Relaxed crystal structures

BeGaSiN3 (P21), relaxed in HSE06:
{"group": "P2_1", "cell": {"a": 5.949, "b": 4.837, "c": 7.881, "beta": 100.88}, "sites": [["Ga", "2a", 0.0297, 0.5, 0.1154], ["Ga", "2a", 0.5276, 0.5012, 0.1169], ["Be", "2a", 0.3084, 0.0024, 0.235], ["Si", "2a", 0.8092, 0.0025, 0.2339], ["Si", "2a", 0.3628, 0.4925, 0.451], ["Be", "2a", 0.8617, 0.492, 0.4486], ["N", "2a", 0.0282, 0.8978, 0.1276], ["N", "2a", 0.5367, 0.8994, 0.1253], ["N", "2a", 0.3093, 0.3623, 0.2432], ["N", "2a", 0.8104, 0.3612, 0.2394], ["N", "2a", 0.3677, 0.8609, 0.4477], ["N", "2a", 0.8567, 0.8731, 0.4445]]}

BeGaSiN3 (Cc), relaxed in HSE06:
{"group": "Cc", "cell": {"a": 8.94, "b": 5.14, "c": 4.82, "beta": 90.16}, "sites": [["Ga", "4a", 0, 0.3242, 0], ["Be", "4a", 0.1638, 0.8424, 0.0049], ["Si", "4a", 0.8241, 0.8295, -0.0043], ["N", "4a", -0.0063, 0.3098, 0.4025], ["N", "4a", 0.1759, 0.8451, 0.3687], ["N", "4a", 0.8185, 0.8511, 0.3624]]}

InGa2N3 (Cmc21), relaxed in HSE06:
{"group": "Cmc2_1", "cell": {"a": 3.289, "b": 17.263, "c": 5.341}, "sites": [["In", "4a", 0, 0.0579, 0.5], ["Ga", "4a", 0, 0.6176, 0.0023], ["Ga", "4a", 0, 0.7258, 0.4968], ["N", "4a", 0, 0.0631, 0.9021], ["N", "4a", 0, 0.6217, 0.3643], ["N", "4a", 0, 0.7231, 0.8695]]}

BeGaSiN3 (Pna21), relaxed in HSE06:
{"group": "Pna2_1", "cell": {"a": 5.134, "b": 8.92, "c": 4.835}, "sites": [["Ga", "4a", 0.3261, 0.0059, 0], ["Be", "4a", 0.8382, 0.1712, -0.0073], ["Si", "4a", 0.8352, 0.8303, 0.0068], ["N", "4a", 0.3081, 0.0032, 0.4008], ["N", "4a", 0.847, 0.1798, 0.3707], ["N", "4a", 0.8451, 0.82, 0.3639]]}

GaB2N3 (Cmc21), relaxed in HSE06:
{"group": "Cmc2_1", "cell": {"a": 8.275, "b": 4.77, "c": 4.456}, "sites": [["Ga", "4a", 0, 0.3207, 0], ["B", "8b", 0.1739, 0.8421, 0.0047], ["N", "4a", 0, 0.2793, 0.4273], ["N", "8b", 0.1939, 0.8566, 0.3634]]}

GaB2N3 (Cmc21), relaxed in HSE06:
{"group": "Cmc2_1", "cell": {"a": 2.722, "b": 14.633, "c": 4.508}, "sites": [["Ga", "4a", 0, 0.0596, 0.5], ["B", "4a", 0, 0.6245, 0.0074], ["B", "4a", 0, 0.7268, 0.4873], ["N", "4a", 0, 0.0708, 0.9167], ["N", "4a", 0, 0.6322, 0.3481], ["N", "4a", 0, 0.7222, 0.8649]]}

BeGa2SiN4 (Pc), relaxed in HSE06:
{"group": "Pn", "cell": {"a": 6.048, "b": 5.227, "c": 4.92, "beta": 90.07}, "sites": [["Ga", "2a", 0.624, 0.8399, 0.995], ["Be", "2a", 0.1247, 0.8259, -0.0036], ["Ga", "2a", 0.8759, 0.3389, 0.9953], ["Si", "2a", 0.3747, 0.3273, -0.0031], ["N", "2a", 0.1079, 0.8171, 0.357], ["N", "2a", 0.6421, 0.8455, 0.3907], ["N", "2a", 0.3893, 0.3163, 0.3519], ["N", "2a", 0.8609, 0.3527, 0.3913]]}

BeGaSiN3 (P21), relaxed in HSE06:
{"group": "P2_1", "cell": {"a": 5.162, "b": 4.82, "c": 5.154, "beta": 120.28}, "sites": [["Ga", "2a", -0.013, 0, 0.6673], ["Be", "2a", 0.3418, 0.0049, 0.3404], ["Si", "2a", 0.6607, -0.0041, 0.9884], ["N", "2a", 0.0051, 0.4022, 0.6938], ["N", "2a", 0.3603, 0.3687, 0.3321], ["N", "2a", 0.6406, 0.3631, 0.9809]]}

Be3Ga4Si3B2N12 (Pc), relaxed in HSE06:
{"group": "Pn", "cell": {"a": 17.463, "b": 5.059, "c": 4.739, "beta": 90.06}, "sites": [["Be", "2a", 0.0416, 0.8152, 0.996], ["Be", "2a", 0.3717, 0.8258, 0.9842], ["Be", "2a", 0.7066, 0.8481, 0.9854], ["B", "2a", 0.2072, 0.8295, 0.9865], ["Ga", "2a", 0.5338, 0.8399, 0.9885], ["Ga", "2a", 0.8793, 0.8419, 0.988], ["Si", "2a", 0.1213, 0.3167, 0.9946], ["Si", "2a", 0.4561, 0.3475, 0.9875], ["Si", "2a", 0.7922, 0.3285, 0.9848], ["Ga", "2a", 0.284, 0.3293, 0.9866], ["Ga", "2a", 0.6294, 0.3353, 0.9889], ["B", "2a", 0.9563, 0.3391, 0.9878], ["N", "2a", 0.0355, 0.809, 0.3568], ["N", "2a", 0.3805, 0.7961, 0.3631], ["N", "2a", 0.6968, 0.8782, 0.3611], ["N", "2a", 0.2165, 0.8401, 0.325], ["N", "2a", 0.5325, 0.8252, 0.3967], ["N", "2a", 0.8782, 0.8439, 0.396], ["N", "2a", 0.1275, 0.3078, 0.3575], ["N", "2a", 0.4643, 0.3714, 0.3574], ["N", "2a", 0.7825, 0.3016, 0.3559], ["N", "2a", 0.2862, 0.3408, 0.3953], ["N", "2a", 0.6314, 0.342, 0.3977], ["N", "2a", 0.9482, 0.3461, 0.3267]]}

Be6Ga8AlSi6B3N24 (P1), relaxed in HSE06:
{"group": "P1", "cell": {"a": 17.69, "b": 5.08, "c": 4.774, "alpha": 90.04, "beta": 90.06, "gamma": 90.05}, "sites": [["Be", "1a", 0.0416, 0.8152, 0.996], ["Be", "1a", 0.3684, 0.8277, 0.9933], ["Be", "1a", 0.7116, 0.8465, 0.985], ["Be", "1a", 0.547, 0.1734, 0.4941], ["Be", "1a", 0.8742, 0.174, 0.4831], ["Be", "1a", 0.2041, 0.1533, 0.4844], ["B", "1a", 0.2046, 0.8299, 0.9873], ["B", "1a", 0.7121, 0.17, 0.4847], ["B", "1a", 0.9575, 0.3393, 0.9869], ["Al", "1a", 0.4582, 0.6614, 0.4887], ["Ga", "1a", 0.541, 0.8386, 0.9884], ["Ga", "1a", 0.8816, 0.8419, 0.9886], ["Ga", "1a", 0.283, 0.3299, 0.9866], ["Ga", "1a", 0.6326, 0.3328, 0.9866], ["Ga", "1a", 0.0339, 0.1603, 0.4884], ["Ga", "1a", 0.3741, 0.1607, 0.4896], ["Ga", "1a", 0.789, 0.6694, 0.4876], ["Ga", "1a", 0.1268, 0.6643, 0.4898], ["Si", "1a", 0.1207, 0.3177, 0.9949], ["Si", "1a", 0.4576, 0.33, 0.9926], ["Si", "1a", 0.7951, 0.3282, 0.9847], ["Si", "1a", 0.6302, 0.6828, 0.4927], ["Si", "1a", 0.9574, 0.6526, 0.487], ["Si", "1a", 0.2859, 0.6752, 0.4854], ["N", "1a", 0.0352, 0.8105, 0.3558], ["N", "1a", 0.3689, 0.8084, 0.3586], ["N", "1a", 0.7042, 0.8774, 0.3609], ["N", "1a", 0.2116, 0.8413, 0.3253], ["N", "1a", 0.547, 0.8363, 0.3908], ["N", "1a", 0.881, 0.8447, 0.3947], ["N", "1a", 0.1262, 0.3094, 0.3563], ["N", "1a", 0.4659, 0.3205, 0.3535], ["N", "1a", 0.7862, 0.3024, 0.355], ["N", "1a", 0.283, 0.3447, 0.3938], ["N", "1a", 0.6369, 0.3422, 0.395], ["N", "1a", 0.9497, 0.3471, 0.3258], ["N", "1a", 0.5383, 0.1893, 0.8538], ["N", "1a", 0.8825, 0.2031, 0.8633], ["N", "1a", 0.1957, 0.1233, 0.8621], ["N", "1a", 0.72, 0.16, 0.8245], ["N", "1a", 0.0329, 0.1756, 0.8955], ["N", "1a", 0.3772, 0.1568, 0.8928], ["N", "1a", 0.6329, 0.6894, 0.8551], ["N", "1a", 0.9652, 0.6283, 0.8558], ["N", "1a", 0.2795, 0.6984, 0.8558], ["N", "1a", 0.7899, 0.6578, 0.894], ["N", "1a", 0.1301, 0.6583, 0.8968], ["N", "1a", 0.4497, 0.6524, 0.8787]]}

Be3Ga4AlSi3BN12 (Pc), relaxed in HSE06:
{"group": "Pn", "cell": {"a": 17.707, "b": 5.153, "c": 4.811, "beta": 90.01}, "sites": [["Be", "2a", 0.038, 0.8159, 0.996], ["Be", "2a", 0.3774, 0.8233, 0.9847], ["Be", "2a", 0.7076, 0.8307, 0.9927], ["Al", "2a", 0.2076, 0.8399, 0.9892], ["Ga", "2a", 0.5354, 0.8391, 0.9889], ["Ga", "2a", 0.8796, 0.8421, 0.9898], ["Si", "2a", 0.1183, 0.3283, 0.9936], ["Si", "2a", 0.4572, 0.3461, 0.9876], ["Si", "2a", 0.7968, 0.3311, 0.9938], ["Ga", "2a", 0.2887, 0.3351, 0.9916], ["Ga", "2a", 0.6272, 0.3391, 0.9909], ["B", "2a", 0.9574, 0.3393, 0.9874], ["N", "2a", 0.0354, 0.8133, 0.358], ["N", "2a", 0.3826, 0.7989, 0.3652], ["N", "2a", 0.6971, 0.8263, 0.3543], ["N", "2a", 0.2183, 0.8434, 0.3767], ["N", "2a", 0.5323, 0.8249, 0.3953], ["N", "2a", 0.8804, 0.8459, 0.3951], ["N", "2a", 0.1276, 0.3115, 0.3525], ["N", "2a", 0.4624, 0.3724, 0.3559], ["N", "2a", 0.7951, 0.3137, 0.355], ["N", "2a", 0.2881, 0.3453, 0.3937], ["N", "2a", 0.6206, 0.3454, 0.3927], ["N", "2a", 0.9522, 0.3502, 0.3268]]}

MgGaSiN3 (P21), relaxed in HSE06:
{"group": "P2_1", "cell": {"a": 6.402, "b": 5.053, "c": 8.151, "beta": 99.87}, "sites": [["Ga", "2a", 0.0263, 0.5001, 0.1112], ["Ga", "2a", 0.5232, 0.5, 0.1163], ["Mg", "2a", 0.3052, -0.0079, 0.2269], ["Si", "2a", 0.7951, 0.0018, 0.2174], ["Si", "2a", 0.367, 0.5003, 0.4548], ["Mg", "2a", 0.8599, 0.4901, 0.4417], ["N", "2a", 0.9993, 0.8837, 0.1201], ["N", "2a", 0.554, 0.8828, 0.1118], ["N", "2a", 0.2989, 0.407, 0.2446], ["N", "2a", 0.7964, 0.3461, 0.2024], ["N", "2a", 0.3963, 0.8442, 0.4638], ["N", "2a", 0.8328, 0.9105, 0.4298]]}

Be6Ga8AlSi6B3N24 (P1), relaxed in HSEsol:
{"group": "P1", "cell": {"a": 17.607, "b": 5.055, "c": 4.751, "alpha": 90.04, "beta": 90.06, "gamma": 90.06}, "sites": [["Be", "1a", 0.0416, 0.8152, 0.996], ["Be", "1a", 0.3683, 0.8269, 0.9936], ["Be", "1a", 0.7116, 0.8457, 0.9859], ["Be", "1a", 0.5471, 0.1726, 0.4942], ["Be", "1a", 0.8741, 0.1731, 0.4839], ["Be", "1a", 0.204, 0.1525, 0.4854], ["B", "1a", 0.2045, 0.8291, 0.9879], ["B", "1a", 0.712, 0.169, 0.4854], ["B", "1a", 0.9575, 0.3379, 0.9874], ["Al", "1a", 0.4582, 0.6612, 0.4892], ["Ga", "1a", 0.541, 0.8377, 0.9889], ["Ga", "1a", 0.8815, 0.8409, 0.9891], ["Ga", "1a", 0.283, 0.329, 0.9873], ["Ga", "1a", 0.6325, 0.3315, 0.9874], ["Ga", "1a", 0.0339, 0.1595, 0.4891], ["Ga", "1a", 0.374, 0.1602, 0.4901], ["Ga", "1a", 0.789, 0.6686, 0.4882], ["Ga", "1a", 0.1267, 0.6638, 0.4906], ["Si", "1a", 0.1207, 0.3171, 0.9953], ["Si", "1a", 0.4575, 0.3291, 0.993], ["Si", "1a", 0.7951, 0.3273, 0.9852], ["Si", "1a", 0.6302, 0.6816, 0.4931], ["Si", "1a", 0.9573, 0.6517, 0.4876], ["Si", "1a", 0.2858, 0.6743, 0.486], ["N", "1a", 0.0352, 0.8101, 0.3564], ["N", "1a", 0.3688, 0.8083, 0.359], ["N", "1a", 0.7044, 0.8762, 0.3614], ["N", "1a", 0.2113, 0.8405, 0.326], ["N", "1a", 0.5471, 0.8358, 0.3907], ["N", "1a", 0.8808, 0.8437, 0.3945], ["N", "1a", 0.126, 0.309, 0.3575], ["N", "1a", 0.4657, 0.3193, 0.3545], ["N", "1a", 0.7862, 0.3021, 0.3561], ["N", "1a", 0.283, 0.3435, 0.3937], ["N", "1a", 0.6368, 0.3408, 0.395], ["N", "1a", 0.9497, 0.3456, 0.3264], ["N", "1a", 0.5384, 0.1882, 0.8545], ["N", "1a", 0.8825, 0.2016, 0.8637], ["N", "1a", 0.1958, 0.1227, 0.8627], ["N", "1a", 0.7198, 0.1592, 0.8252], ["N", "1a", 0.0329, 0.1743, 0.8956], ["N", "1a", 0.377, 0.1562, 0.8928], ["N", "1a", 0.6328, 0.6879, 0.8562], ["N", "1a", 0.9651, 0.6276, 0.8567], ["N", "1a", 0.2795, 0.6969, 0.8569], ["N", "1a", 0.7899, 0.6574, 0.894], ["N", "1a", 0.13, 0.6578, 0.8969], ["N", "1a", 0.4498, 0.6523, 0.8795]]}
